Relaxed surfaces of Si9TiHf3S4Ta4P3 (P4mm)

Miller indices refer to the conventional cell with roughly a = 4.9 Å, c = 15.8 Å. A slab's termination, or an adsorbate's site, needn't be the most stable one. Unless it was free, the lattice is the bulk crystal's, which may come from another functional.

A (001) slab (3 Hf, 3 P, 4 S, 9 Si, 4 Ta and 1 Ti atoms), relaxed in r2SCAN with the first 8 atoms held:
24
Lattice="4.8838 0 0 0 4.8838 0 0 0 28.8347" pbc="T T F"
Ta 0 0 12.608
Ta 2.442 2.442 12.657
P 2.442 0 13.682
P 0 2.442 13.682
Si 0 0 15.232
P 2.442 2.442 15.299
Ta 2.442 0 16.298
Ta 0 2.442 16.298
S 0 0 7.407
S 2.442 2.442 7.412
Hf 2.442 0 8.449
Hf 0 2.442 8.449
Si 1.223 1.223 10.592
Si 3.66 1.223 10.592
Si 1.223 3.66 10.592
Si 3.66 3.66 10.592
Si 1.216 1.216 18.337
Si 3.668 1.216 18.337
Si 1.216 3.668 18.337
Si 3.668 3.668 18.337
Ti 0 0 20.364
Hf 2.442 2.442 20.495
S 2.442 0 21.416
S 0 2.442 21.416

A (101) slab (9 Hf, 9 P, 12 S, 27 Si, 12 Ta and 3 Ti atoms), relaxed in r2SCAN with the first 24 atoms held:
72
Lattice="4.8838 0 0 0 16.5307 0 0 0 27.7981" pbc="T T F"
Ti 0 0.545 12.166
Ta 2.442 8.969 12.215
S 2.442 1.45 12.446
P 0 9.949 12.518
Si 1.215 14.751 12.719
Si 3.669 14.751 12.719
Si 1.223 6.641 12.77
Si 3.66 6.641 12.77
S 0 3.321 13.024
P 2.442 11.493 12.995
Hf 2.442 4.211 13.299
Ta 0 12.448 13.291
Ta 0 8.201 14.533
Hf 2.442 16.449 14.528
S 0 0.729 14.779
P 2.442 9.227 14.851
Si 1.223 5.918 15.108
Si 3.66 5.918 15.108
Si 1.215 14.026 15.063
Si 3.669 14.026 15.063
Si 0 10.708 15.309
S 2.442 2.626 15.365
Hf 0 3.489 15.632
Ta 2.442 11.726 15.624
S 2.442 2.821 7.638
Ti 0 2.057 7.887
Ta 2.442 10.447 7.935
Si 1.215 16.231 7.919
Si 3.668 16.231 7.919
Si 1.21 8.142 7.971
Si 3.674 8.142 7.971
P 0 11.24 7.957
S 0 4.785 8.23
P 2.442 13.078 8.326
Hf 2.442 5.58 8.62
Ta 0 13.869 8.695
Hf 2.442 1.397 9.882
Ta 0 9.635 9.979
S 0 2.191 10.224
P 2.442 10.659 10.321
Si 1.212 15.495 10.332
Si 3.672 15.495 10.332
Si 1.228 7.351 10.354
Si 3.656 7.351 10.354
S 2.442 4.077 10.679
Si 0 12.173 10.65
Hf 0 4.906 10.92
Ta 2.442 13.176 10.968
Ta 2.442 7.542 16.855
Ti 0 15.646 16.868
P 0 8.492 17.099
S 2.442 16.526 17.15
Si 1.215 13.296 17.447
Si 3.669 13.296 17.447
Si 1.221 5.183 17.5
Si 3.663 5.183 17.5
P 2.442 10.073 17.548
S 0 1.848 17.629
Ta 0 11.005 17.89
Hf 2.442 2.752 17.963
Ta 0 6.864 19.068
Hf 2.442 15.05 19.201
P 2.442 7.597 19.541
S 0 15.831 19.594
Si 1.227 4.514 19.911
Si 3.656 4.514 19.911
Ta 2.442 10.103 19.933
Si 1.205 12.495 19.855
Si 3.678 12.495 19.855
Hf 0 2.048 20.044
S 2.442 1.286 20.284
Si 0 10.35 20.594

A (112) slab (12 Hf, 12 P, 16 S, 36 Si, 16 Ta and 4 Ti atoms), relaxed in r2SCAN with the first 40 atoms held:
96
Lattice="6.9067 0 0 0 17.237 0 0 0 26.8696" pbc="T T F"
Si 1.718 14.491 11.042
Si 5.189 14.491 11.042
Si 1.723 6.022 11.107
Si 5.183 6.022 11.107
Hf 1.727 3.346 11.822
Hf 5.18 3.346 11.822
Ta 1.727 11.938 11.81
Ta 5.18 11.938 11.81
Ta 0 7.909 11.933
Ta 3.453 7.865 11.913
Ti 0 16.376 11.866
Hf 3.453 16.466 11.906
Si 0 13.803 12.616
Si 3.453 13.796 12.632
Si 0 5.332 12.686
Si 3.453 5.329 12.693
S 0 1.801 13.031
S 3.453 1.826 13.042
P 0 10.33 12.991
Si 3.453 10.269 12.965
S 1.727 16.552 13.828
S 5.18 16.552 13.828
P 1.727 8.157 13.926
P 5.18 8.157 13.926
Si 1.735 13.107 14.206
Si 5.171 13.107 14.206
Si 1.73 4.639 14.271
Si 5.177 4.639 14.271
Hf 1.727 1.963 14.986
Hf 5.18 1.963 14.986
Ta 1.727 10.554 14.974
Ta 5.18 10.554 14.974
Ti 3.453 14.992 15.03
Ta 0 6.481 15.077
Ta 3.453 6.526 15.097
Hf 0 15.083 15.07
Si 0 12.412 15.796
Si 3.453 12.419 15.78
Si 0 3.945 15.857
Si 3.453 3.948 15.85
S 1.773 2.197 7.466
S 5.134 2.197 7.466
Si 1.754 15.819 7.741
Si 5.152 15.819 7.741
Si 1.723 7.278 7.829
Si 5.183 7.278 7.829
P 1.663 10.902 7.923
P 5.244 10.902 7.923
Hf 0 0.742 8.624
Ti 3.453 0.704 8.723
Hf 1.742 4.597 8.71
Hf 5.165 4.597 8.71
Ta 0 9.171 8.841
Ta 1.837 13.318 8.768
Ta 5.07 13.318 8.768
Ta 3.453 9.241 8.876
Si 0 15.19 9.35
Si 0 6.631 9.418
Si 3.453 6.665 9.415
Si 3.453 15.303 9.367
Si 0 11.678 9.678
P 3.453 11.68 9.847
S 0 3.189 9.908
S 3.453 3.162 9.921
S 1.711 0.695 10.625
S 5.195 0.695 10.625
P 1.735 9.511 10.793
P 5.172 9.511 10.793
Si 0 8.915 16.115
P 3.453 8.979 16.148
S 0 0.447 16.263
S 3.453 0.448 16.268
S 1.74 15.194 16.947
S 5.167 15.194 16.947
P 1.727 6.777 17.143
P 5.18 6.777 17.143
Si 1.705 3.184 17.543
Si 5.202 3.184 17.543
Si 1.721 11.81 17.468
Si 5.186 11.81 17.468
Ti 0 13.757 18.016
Ta 3.453 5.061 18.112
Ta 0 5.156 18.129
Ta 1.717 9.269 18.055
Ta 5.19 9.269 18.055
Hf 3.453 13.869 18.192
Hf 1.717 0.418 18.261
Hf 5.19 0.418 18.261
Si 3.453 7.468 18.93
P 0 7.599 19.043
Si 0 11.225 19.052
Si 3.453 11.154 19.057
Si 0 2.642 19.184
Si 3.453 2.65 19.164
S 0 16.151 19.403
S 3.453 16.187 19.5

A (102) slab (9 Hf, 9 P, 12 S, 27 Si, 12 Ta and 3 Ti atoms), relaxed in r2SCAN with the first 32 atoms held:
72
Lattice="4.8838 0 0 0 18.5693 0 0 0 28.5075" pbc="T T F"
Hf 2.442 2.464 12.143
Ta 2.442 11.723 12.128
Si 1.223 4.949 12.242
Si 3.66 4.949 12.242
Si 1.215 14.09 12.163
Si 3.669 14.09 12.163
Ta 2.442 7.342 12.289
Hf 2.442 16.569 12.254
S 0 17.291 12.7
P 0 8.214 12.829
S 2.442 0.411 13.745
P 2.442 9.589 13.679
Hf 0 1.18 14.22
Ta 0 10.439 14.205
Si 1.215 12.813 14.23
Si 3.669 12.813 14.23
Si 1.223 3.662 14.323
Si 3.66 3.662 14.323
Ta 0 6.016 14.34
Ti 0 15.201 14.279
S 2.442 16.007 14.777
P 2.442 6.93 14.905
Si 0 8.248 15.721
S 0 17.672 15.807
Ta 2.442 9.155 16.281
Si 1.215 11.522 16.317
Si 3.669 11.522 16.317
Hf 2.442 18.464 16.297
Si 1.223 2.38 16.396
Si 3.66 2.38 16.396
Ta 2.442 4.773 16.443
Hf 2.442 14.001 16.407
S 0 4.326 7.503
Si 1.211 7.654 7.996
Si 3.673 7.654 7.996
Hf 2.442 5.098 8.062
Ta 2.442 9.882 8.512
P 0 10.618 8.705
S 2.442 3.005 9.527
P 2.442 12.313 9.581
Hf 0 3.808 10.021
Si 1.217 15.36 9.957
Si 3.666 15.36 9.957
Si 1.228 6.291 10.12
Si 3.655 6.291 10.12
Ta 0 12.941 10.136
Ta 0 8.581 10.301
Ti 0 17.612 10.396
S 2.442 18.372 10.389
P 2.442 9.46 10.871
S 0 1.676 11.543
Si 0 10.835 11.607
P 0 5.646 16.88
S 0 14.72 17.03
P 2.442 7.054 17.72
S 2.442 16.617 18.213
Hf 0 17.343 18.204
Ta 0 7.845 18.28
Ta 0 3.599 18.372
Si 1.216 10.156 18.403
Si 3.668 10.156 18.403
Ti 0 12.545 18.477
Si 1.228 1.163 18.602
Si 3.656 1.163 18.602
P 2.442 4.139 19.025
S 2.442 13.374 18.972
Ta 2.442 6.446 20.028
Hf 2.442 11.365 20.456
Si 1.205 8.782 20.554
Si 3.679 8.782 20.554
Si 0 6.542 20.741
S 0 12.145 20.939

A (203) slab (15 Hf, 15 P, 20 S, 45 Si, 20 Ta and 5 Ti atoms), relaxed in r2SCAN with the first 48 atoms held:
120
Lattice="4.8838 0 0 0 34.8183 0 0 0 27.6081" pbc="T T F"
Ta 2.442 6.119 11.93
Ta 0 23.483 11.91
S 0 0.413 11.976
S 2.442 17.847 11.987
Si 1.223 3.737 12.169
Si 3.66 3.737 12.169
Si 1.223 21.145 12.173
Si 3.66 21.145 12.173
Hf 2.442 1.258 12.368
P 0 7.049 12.362
Hf 0 18.667 12.368
P 2.442 24.458 12.362
P 2.442 8.516 13.042
Ti 0 14.159 12.968
Si 0 25.864 13.014
Hf 2.442 31.658 13.01
Si 1.215 11.782 13.204
Si 3.669 11.782 13.204
Si 1.215 29.186 13.216
Si 3.669 29.186 13.216
S 2.442 15.019 13.367
S 0 32.428 13.367
Ta 0 9.422 13.463
Ta 2.442 26.831 13.463
Ta 0 5.047 14.125
Ta 2.442 22.5 14.146
S 0 16.795 14.191
S 2.442 34.229 14.202
Si 1.223 2.708 14.389
Si 3.66 2.708 14.389
Si 1.223 20.119 14.384
Si 3.66 20.119 14.384
Hf 0 0.231 14.583
P 2.442 6.022 14.577
Hf 2.442 17.64 14.583
P 0 23.431 14.577
Si 0 7.428 15.229
Hf 2.442 13.221 15.225
Ti 0 30.54 15.183
P 2.442 24.897 15.257
Si 1.215 10.749 15.431
Si 3.669 10.749 15.431
Si 1.215 28.163 15.42
Si 3.669 28.163 15.42
S 0 13.991 15.582
S 2.442 31.4 15.582
Ta 2.442 8.395 15.678
Ta 0 25.804 15.678
S 0 2.551 7.555
Si 1.211 5.932 7.639
Si 3.673 5.932 7.639
Ta 2.442 8.214 7.907
Hf 2.442 3.389 8.01
P 0 8.981 8.041
P 2.442 10.765 8.627
Si 1.217 13.924 8.656
Si 3.667 13.924 8.656
S 2.442 17.048 8.8
Ti 0 16.26 8.945
Ta 0 11.489 9.095
S 2.442 1.477 9.717
S 0 18.884 9.669
Ta 0 7.123 9.823
Si 1.215 22.191 9.835
Si 3.669 22.191 9.835
Si 1.227 4.82 9.904
Si 3.657 4.82 9.904
Ta 2.442 24.495 9.966
P 0 25.292 10.041
Hf 0 2.335 10.12
Hf 2.442 19.609 10.166
P 2.442 8.064 10.296
Si 0 9.55 10.804
Hf 2.442 15.328 10.827
Si 1.211 12.859 10.944
Si 3.673 12.859 10.944
P 2.442 27.029 10.858
Si 1.217 30.158 10.876
Si 3.666 30.158 10.876
S 2.442 33.209 10.94
Ti 0 32.442 11.031
Ta 2.442 10.473 11.253
S 0 16.066 11.28
Ta 0 27.756 11.318
Ta 0 21.563 16.246
Ta 2.442 4.068 16.337
S 0 33.152 16.332
Hf 0 16.751 16.606
Si 1.22 1.648 16.658
Si 3.664 1.648 16.658
P 0 4.963 16.703
S 2.442 16.026 16.701
Si 1.226 19.176 16.717
Si 3.658 19.176 16.717
P 2.442 22.252 16.825
Hf 2.442 33.998 16.787
P 2.442 6.477 17.349
Ti 0 12.022 17.43
Hf 2.442 29.678 17.422
Ta 2.442 24.679 17.627
Si 1.215 9.642 17.663
Si 3.669 9.642 17.663
Ta 0 7.329 17.816
S 2.442 12.914 17.829
Si 1.206 27.071 17.75
Si 3.678 27.071 17.75
S 0 30.382 17.925
Si 0 24.89 18.331
Ta 0 3.101 18.439
Hf 0 33.021 18.754
S 2.442 32.232 18.887
Si 1.228 0.658 18.956
Si 3.655 0.658 18.956
P 2.442 3.734 19.008
Hf 2.442 11.093 19.55
Ta 2.442 6.151 19.714
S 0 11.932 19.926
Si 1.205 8.537 19.959
Si 3.679 8.537 19.959
Si 0 6.334 20.412

A (201) slab (15 Hf, 15 P, 20 S, 45 Si, 20 Ta and 5 Ti atoms), relaxed in r2SCAN with the first 42 atoms held:
120
Lattice="4.8838 0 0 0 31.961 0 0 0 26.7399" pbc="T T F"
S 2.442 2.246 11.247
S 0 18.227 11.247
S 0 4.182 11.546
S 2.442 20.189 11.55
Hf 2.442 5.102 11.688
Hf 0 21.082 11.688
Si 1.215 15.07 12
Si 3.669 15.07 12
Si 1.215 31.052 11.988
Si 3.669 31.052 11.988
Ta 0 9.229 12.326
Ta 2.442 25.258 12.334
P 2.442 10.291 12.491
P 0 26.272 12.491
Si 0 11.823 12.727
P 2.442 27.869 12.738
Ta 2.442 12.876 12.89
Ta 0 28.857 12.89
Si 1.223 7.055 13.228
Si 3.66 7.055 13.228
Si 1.223 23.036 13.223
Si 3.66 23.036 13.223
Hf 2.442 1.034 13.53
Ti 0 16.917 13.515
S 0 1.873 13.66
S 2.442 17.854 13.66
S 2.442 3.836 13.963
S 0 19.789 13.959
Hf 0 4.729 14.101
Hf 2.442 20.709 14.101
Si 1.215 14.699 14.401
Si 3.669 14.699 14.401
Si 1.215 30.677 14.413
Si 3.669 30.677 14.413
Ta 2.442 8.905 14.747
Ta 0 24.837 14.74
P 0 9.918 14.904
P 2.442 25.898 14.904
Si 0 27.43 15.141
P 2.442 11.516 15.151
Ta 0 12.503 15.304
Ta 2.442 28.484 15.304
P 0 26.216 7.263
P 2.442 10.662 7.406
Si 0 13.451 7.775
P 2.442 28.806 7.793
Ta 2.442 26.202 7.856
Ta 0 10.602 7.973
Ta 0 28.478 8.126
Si 1.223 8.038 8.25
Si 3.661 8.038 8.25
Ta 2.442 13.023 8.31
Si 1.218 23.798 8.279
Si 3.665 23.798 8.279
S 0 2.56 8.626
S 2.442 18.475 8.653
Hf 2.442 1.841 8.916
S 2.442 4.673 8.98
Ti 0 17.748 8.975
S 0 20.542 9.015
Hf 0 5.533 9.261
Si 1.213 15.356 9.318
Si 3.671 15.356 9.318
Hf 2.442 21.388 9.288
Si 1.208 31.409 9.461
Si 3.676 31.409 9.461
Ta 0 25.592 9.937
Ta 2.442 9.735 9.993
P 2.442 26.643 10.213
P 0 10.686 10.321
P 2.442 12.262 10.512
Ta 0 13.24 10.528
Si 0 28.161 10.487
Ta 2.442 29.207 10.517
Si 1.224 7.471 10.727
Si 3.66 7.471 10.727
Si 1.229 23.4 10.75
Si 3.655 23.4 10.75
Ti 0 1.305 11.135
Hf 2.442 17.367 11.074
Si 1.22 6.685 15.709
Si 3.664 6.685 15.709
Si 1.22 22.659 15.715
Si 3.664 22.659 15.715
Ti 0 0.613 15.939
Hf 2.442 16.679 15.992
S 2.442 1.53 16.094
S 0 17.513 16.12
S 0 3.413 16.308
S 2.442 19.441 16.336
Hf 2.442 4.341 16.526
Hf 0 20.324 16.536
Si 1.216 14.327 16.833
Si 3.667 14.327 16.833
Si 1.211 30.324 16.873
Si 3.673 30.324 16.873
Ta 0 8.577 17.041
Ta 2.442 24.57 17.035
P 0 25.503 17.223
P 2.442 9.422 17.319
Ta 2.442 12.088 17.558
P 2.442 27.172 17.594
Ta 0 28.101 17.639
Si 0 11.763 18.117
Si 1.229 6.378 18.192
Si 3.654 6.378 18.192
Si 1.218 22.371 18.204
Si 3.665 22.371 18.204
Hf 2.442 0.379 18.321
Ti 0 16.146 18.25
S 0 1.207 18.578
S 2.442 17.059 18.588
Hf 0 3.945 18.68
Hf 2.442 19.933 18.707
S 2.442 3.237 19.034
S 0 19.293 19.037
Si 1.219 13.861 19.226
Si 3.664 13.861 19.226
Si 1.222 29.919 19.256
Si 3.662 29.919 19.256

A (100) slab (9 Hf, 9 P, 12 S, 27 Si, 12 Ta and 3 Ti atoms), relaxed in r2SCAN with the first 24 atoms held:
72
Lattice="4.8838 0 0 0 15.7928 0 0 0 28.4365" pbc="T T F"
Si 1.215 0.024 12.384
Si 3.669 0.024 12.384
Si 1.223 8.083 12.392
Si 3.66 8.083 12.392
Hf 2.442 2.179 13.611
S 0 3.028 13.611
S 2.442 5.014 13.611
Hf 0 5.918 13.611
Ta 2.442 10.143 13.611
P 0 11.169 13.611
P 2.442 12.785 13.611
Ta 0 13.784 13.611
Si 1.215 0.024 14.838
Si 3.669 0.024 14.838
Si 1.223 8.083 14.829
Si 3.66 8.083 14.829
Ti 0 2.08 16.053
S 2.442 3.028 16.053
S 0 4.986 16.053
Hf 2.442 5.918 16.053
Ta 0 10.094 16.053
P 2.442 11.169 16.053
Si 0 12.719 16.053
Ta 2.442 13.784 16.053
Si 1.22 0.039 7.476
Si 3.664 0.039 7.476
Si 1.226 8.275 7.497
Si 3.658 8.275 7.497
S 2.442 5.068 8.547
S 0 3.143 8.627
Hf 0 5.94 8.75
P 2.442 12.885 8.691
Hf 2.442 2.298 8.782
Ta 0 13.817 8.803
Ta 2.442 10.254 8.935
P 0 11.198 8.957
Si 1.211 0.082 9.898
Si 3.673 0.082 9.898
Si 1.226 8.104 9.907
Si 3.658 8.104 9.907
Hf 2.442 5.883 11.114
Si 0 12.723 11.14
Ti 0 2.156 11.153
S 2.442 3.064 11.167
S 0 4.994 11.152
Ta 0 10.097 11.247
Ta 2.442 13.806 11.17
P 2.442 11.208 11.261
Si 1.222 0.014 17.342
Si 3.662 0.014 17.342
Si 1.222 8.097 17.381
Si 3.662 8.097 17.381
P 0 11.19 18.313
P 2.442 12.775 18.328
Hf 2.442 2.164 18.531
S 0 3.056 18.452
S 2.442 4.97 18.477
Hf 0 5.934 18.527
Ta 2.442 10.174 18.486
Ta 0 13.771 18.476
Si 1.218 8.152 19.936
Si 3.666 8.152 19.936
Si 1.21 15.726 19.97
Si 3.673 15.726 19.97
Ti 0 2.254 20.642
Ta 0 11.145 20.647
Ta 2.442 13.366 20.618
Hf 2.442 5.805 20.742
S 2.442 2.909 21.093
S 0 5.128 21.139
P 2.442 10.9 21.15
Si 0 13.695 21.241

A (201) slab (15 Hf, 15 P, 20 S, 45 Si, 20 Ta and 5 Ti atoms), relaxed in r2SCAN with the first 44 atoms held:
120
Lattice="4.8838 0 0 0 31.961 0 0 0 27.0612" pbc="T T F"
Ta 0 9.229 11.425
Ta 2.442 25.258 11.432
P 2.442 10.291 11.589
P 0 26.272 11.589
Si 0 11.823 11.826
P 2.442 27.869 11.836
Ta 2.442 12.876 11.989
Ta 0 28.857 11.989
Si 1.223 7.055 12.326
Si 3.66 7.055 12.326
Si 1.223 23.036 12.322
Si 3.66 23.036 12.322
Hf 2.442 1.034 12.628
Ti 0 16.917 12.613
S 0 1.873 12.758
S 2.442 17.854 12.758
S 2.442 3.836 13.062
S 0 19.789 13.057
Hf 0 4.729 13.2
Hf 2.442 20.709 13.2
Si 1.215 14.699 13.5
Si 3.669 14.699 13.5
Si 1.215 30.677 13.512
Si 3.669 30.677 13.512
Ta 2.442 8.905 13.845
Ta 0 24.837 13.838
P 0 9.918 14.002
P 2.442 25.898 14.002
P 2.442 11.516 14.249
Si 0 27.43 14.239
Ta 0 12.503 14.402
Ta 2.442 28.484 14.402
Si 1.223 6.683 14.735
Si 3.66 6.683 14.735
Si 1.223 22.663 14.74
Si 3.66 22.663 14.74
Ti 0 0.563 15.027
Hf 2.442 16.642 15.042
S 2.442 1.5 15.171
S 0 17.481 15.171
S 0 3.435 15.471
S 2.442 19.443 15.475
Hf 2.442 4.356 15.613
Hf 0 20.336 15.613
Si 1.223 7.913 7.475
Si 3.66 7.913 7.475
S 0 2.471 7.752
S 2.442 18.524 7.8
S 0 20.658 8.046
Hf 2.442 1.806 8.065
S 2.442 4.578 8.065
Ti 0 17.767 8.145
Hf 0 5.455 8.379
Si 1.219 15.468 8.537
Si 3.665 15.468 8.537
Hf 2.442 21.236 8.516
Si 1.206 31.353 8.566
Si 3.678 31.353 8.566
P 2.442 26.438 9.063
Si 0 28.854 9.14
Ta 2.442 9.695 9.165
P 0 10.643 9.298
Ta 0 25.72 9.297
P 2.442 12.356 9.395
Ta 0 13.252 9.649
Si 1.229 23.466 9.722
Si 3.655 23.466 9.722
Ta 2.442 29.159 9.683
Si 1.225 7.429 9.845
Si 3.659 7.429 9.845
Hf 2.442 17.414 10.229
Ti 0 1.302 10.252
S 2.442 2.273 10.405
S 0 18.278 10.429
S 0 4.17 10.602
Hf 2.442 5.068 10.731
S 2.442 20.178 10.67
Hf 0 21.106 10.762
Si 1.215 15.085 11.035
Si 3.669 15.085 11.035
Si 1.217 31.06 11.05
Si 3.666 31.06 11.05
Si 1.213 14.322 15.986
Si 3.67 14.322 15.986
Si 1.223 30.297 15.988
Si 3.661 30.297 15.988
Ta 0 8.503 16.144
Ta 2.442 24.537 16.208
P 0 25.569 16.223
P 2.442 9.591 16.299
P 2.442 27.107 16.478
Si 0 11.078 16.682
Ta 2.442 12.13 16.795
Ta 0 28.075 16.76
Si 1.228 6.35 17.189
Si 3.656 6.35 17.189
Ti 0 16.241 17.338
Si 1.217 22.342 17.3
Si 3.667 22.342 17.3
Hf 2.442 0.352 17.435
S 0 1.161 17.725
S 2.442 17.095 17.665
Hf 2.442 19.919 17.834
S 2.442 3.117 18.038
Hf 0 4.029 17.983
S 0 19.231 18.116
Si 1.235 14.007 18.44
Si 3.649 14.007 18.44
Ta 2.442 8.388 18.468
P 0 9.275 18.531
Ta 0 25.266 18.536
Si 1.202 29.806 18.484
Si 3.682 29.806 18.484
Ta 2.442 27.427 18.832
P 2.442 24.909 18.974
Ta 0 11.807 19.053
P 2.442 11.054 19.277
Si 0 27.717 19.487
Si 1.225 6.176 19.589
Si 3.659 6.176 19.589

A (111) slab (12 Hf, 12 P, 16 S, 36 Si, 16 Ta and 4 Ti atoms), relaxed in r2SCAN with the first 36 atoms held:
96
Lattice="6.9067 0 0 3.4533 16.166 0 0 0 28.4681" pbc="T T F"
Si 6.907 10.95 11.864
P 3.453 11.015 11.878
Hf 1.727 3.937 12.098
Hf 5.18 3.937 12.098
Si 5.189 13.976 12.526
Si 8.625 13.976 12.526
Si 3.453 6.053 12.557
Si 6.907 6.052 12.564
Ti 6.907 15.985 12.965
Hf 3.453 16.082 12.986
P 5.18 9.066 13.22
P 8.633 9.066 13.22
S 3.453 2.658 13.586
S 6.907 2.685 13.592
Ta 5.18 11.622 13.778
Ta 8.633 11.622 13.778
Si 1.723 5.684 14.247
Si 5.183 5.684 14.247
Si 3.453 13.605 14.221
Si 6.907 13.609 14.204
Ta 3.453 7.648 14.677
Ta 6.907 7.696 14.687
S 1.727 0.376 14.854
S 5.18 0.376 14.854
Si 3.453 10.212 15.237
P 6.907 10.277 15.252
Hf 1.727 3.199 15.471
Hf 5.18 3.199 15.471
Si 3.453 5.314 15.937
Si 6.907 5.315 15.931
Si 5.171 13.238 15.899
Si 8.642 13.238 15.899
Ti 3.453 15.248 16.339
Hf 6.907 15.344 16.36
P 5.18 8.329 16.593
P 8.633 8.329 16.593
Si 1.719 7.066 7.445
Si 5.188 7.066 7.445
S 1.684 1.99 8.006
S 5.222 1.99 8.006
Ta 3.453 8.952 8.162
Ta 6.907 9.02 8.195
Si 3.453 11.413 8.631
P 6.907 11.485 8.718
Hf 1.708 4.489 8.772
Hf 5.199 4.489 8.772
Si 5.137 14.759 9.033
Si 8.677 14.759 9.033
Si 3.453 6.631 9.102
Si 6.907 6.66 9.097
Hf 3.453 0.806 9.477
Ti 6.907 0.724 9.576
P 5.167 9.813 9.838
P 8.646 9.813 9.838
S 3.453 3.411 10.266
S 6.907 3.375 10.279
Ta 5.176 12.381 10.413
Ta 8.637 12.381 10.413
Si 3.453 14.433 10.731
Si 6.907 14.426 10.714
Si 1.732 6.393 10.846
Si 5.175 6.393 10.846
Ta 6.907 8.348 11.294
Ta 3.453 8.379 11.32
S 1.737 1.13 11.448
S 5.17 1.13 11.448
S 3.453 1.931 17.009
S 6.907 1.92 17.01
Ta 5.182 10.932 17.153
Ta 8.632 10.932 17.153
Si 3.453 12.904 17.595
Si 6.907 12.885 17.6
Si 1.742 4.864 17.752
Si 5.164 4.864 17.752
Ta 6.907 6.888 18.045
Ta 3.453 6.973 18.037
S 5.157 15.812 18.161
S 8.656 15.812 18.161
Si 6.907 9.448 18.65
P 3.453 9.53 18.579
Hf 1.733 2.302 18.973
Hf 5.174 2.302 18.973
Si 5.186 12.649 19.348
Si 8.627 12.649 19.348
Si 6.907 4.548 19.432
Si 3.453 4.553 19.451
Ti 6.907 14.683 19.528
P 5.244 7.865 19.732
P 8.57 7.865 19.732
Hf 3.453 14.818 19.681
Ta 5.114 10.298 20.278
Ta 8.7 10.298 20.278
S 3.453 0.981 20.402
S 6.907 1.113 20.518
Si 6.907 12.202 20.971
Si 3.453 12.274 21.005

A (111) slab (12 Hf, 12 P, 16 S, 36 Si, 16 Ta and 4 Ti atoms), relaxed in r2SCAN with the first 40 atoms held:
96
Lattice="6.9067 0 0 3.4533 16.166 0 0 0 28.8666" pbc="T T F"
Si 1.73 6.421 11.901
Si 5.177 6.421 11.901
Si 3.453 14.347 11.858
Si 6.907 14.343 11.875
Ta 3.453 8.434 12.341
Ta 6.907 8.386 12.331
S 1.727 1.114 12.508
S 5.18 1.114 12.508
Si 6.907 10.95 12.892
P 3.453 11.015 12.906
Hf 1.727 3.937 13.126
Hf 5.18 3.937 13.126
Si 3.453 6.053 13.585
Si 6.907 6.052 13.592
Si 5.189 13.976 13.553
Si 8.625 13.976 13.553
Ti 6.907 15.985 13.993
Hf 3.453 16.082 14.014
P 5.18 9.066 14.247
P 8.633 9.066 14.247
S 3.453 2.658 14.613
S 6.907 2.685 14.619
Ta 5.18 11.622 14.806
Ta 8.633 11.622 14.806
Si 3.453 13.605 15.249
Si 6.907 13.609 15.232
Si 1.723 5.684 15.275
Si 5.183 5.684 15.275
Ta 3.453 7.648 15.705
Ta 6.907 7.696 15.715
S 1.727 0.376 15.882
S 5.18 0.376 15.882
Si 3.453 10.212 16.265
P 6.907 10.277 16.279
Hf 1.727 3.199 16.499
Hf 5.18 3.199 16.499
Si 5.171 13.238 16.927
Si 8.642 13.238 16.927
Si 3.453 5.314 16.965
Si 6.907 5.315 16.958
P 5.12 10.543 7.881
P 8.693 10.543 7.881
Ta 5.233 13.004 8.334
Ta 8.581 13.004 8.334
Si 1.722 6.982 8.448
Si 5.185 6.982 8.448
Si 3.453 14.939 8.438
Si 6.907 15.019 8.436
S 1.676 2.031 9.043
S 5.231 2.031 9.043
Ta 3.453 9.018 9.077
Ta 6.907 9.104 9.11
Si 3.453 11.585 9.514
P 6.907 11.656 9.608
Hf 1.708 4.54 9.833
Hf 5.199 4.54 9.833
Si 3.453 6.659 10.128
Si 6.907 6.696 10.127
Si 5.173 14.804 10.124
Si 8.64 14.804 10.124
Ti 6.907 0.728 10.511
Hf 3.453 0.836 10.48
P 5.182 9.789 10.93
P 8.632 9.789 10.93
S 3.453 3.427 11.295
S 6.907 3.378 11.307
Ta 5.174 12.379 11.457
Ta 8.639 12.379 11.457
Ti 3.453 15.281 17.306
Hf 6.907 15.368 17.321
P 5.174 8.324 17.682
P 8.64 8.324 17.682
S 3.453 1.985 18.026
S 6.907 1.992 18.033
Ta 5.175 10.913 18.18
Ta 8.639 10.913 18.18
Si 3.453 12.907 18.726
Si 6.907 12.897 18.711
Si 1.747 4.895 18.765
Si 5.16 4.895 18.765
Ta 6.907 6.843 18.975
Ta 3.453 6.923 18.968
S 5.165 15.901 19.122
S 8.649 15.901 19.122
P 3.453 9.435 19.412
Si 6.907 9.357 19.392
Hf 1.738 2.334 19.992
Hf 5.169 2.334 19.992
Si 5.217 12.71 20.43
Si 8.596 12.71 20.43
Ti 6.907 14.759 20.411
Si 3.453 4.67 20.478
Si 6.907 4.682 20.457
Hf 3.453 14.849 20.558
S 3.453 1.06 21.413
S 6.907 1.143 21.502
